Relaxed surfaces of Ta2Ti2C3 (R-3m)

Miller indices refer to the conventional cell with roughly a = 3.1 Å, c = 29.9 Å. A slab's termination, or an adsorbate's site, needn't be the most stable one. Unless it was free, the lattice is the bulk crystal's, which may come from another functional.

A (01-12) slab (12 C, 8 Ta and 8 Ti atoms), relaxed in r2SCAN:
28
Lattice="3.1015 0 0 0 10.0186 0 0 0 25.0218" pbc="T T F"
Ti 0 8.403 7.682
Ta 1.551 5.881 8
C 0 2.17 8.21
C 1.551 9.409 8.502
C 0 6.854 9.02
Ta 1.551 3.126 9.057
Ti 0 0.581 9.563
Ti 1.551 8.001 10.165
Ta 0 5.385 10.583
C 1.551 1.688 10.678
C 0 9.057 11.196
C 1.551 6.381 11.681
Ta 0 2.703 11.789
Ti 1.551 0.074 12.24
Ti 0 7.545 12.781
Ta 1.551 4.915 13.233
C 0 1.237 13.341
C 1.551 8.58 13.825
C 0 5.93 14.344
Ta 1.551 2.233 14.439
Ti 0 9.636 14.857
Ti 1.551 7.038 15.458
C 1.551 0.765 16.002
Ta 0 4.492 15.965
C 0 8.228 16.519
C 1.551 5.448 16.812
Ta 0 1.737 17.022
Ti 1.551 9.234 17.34
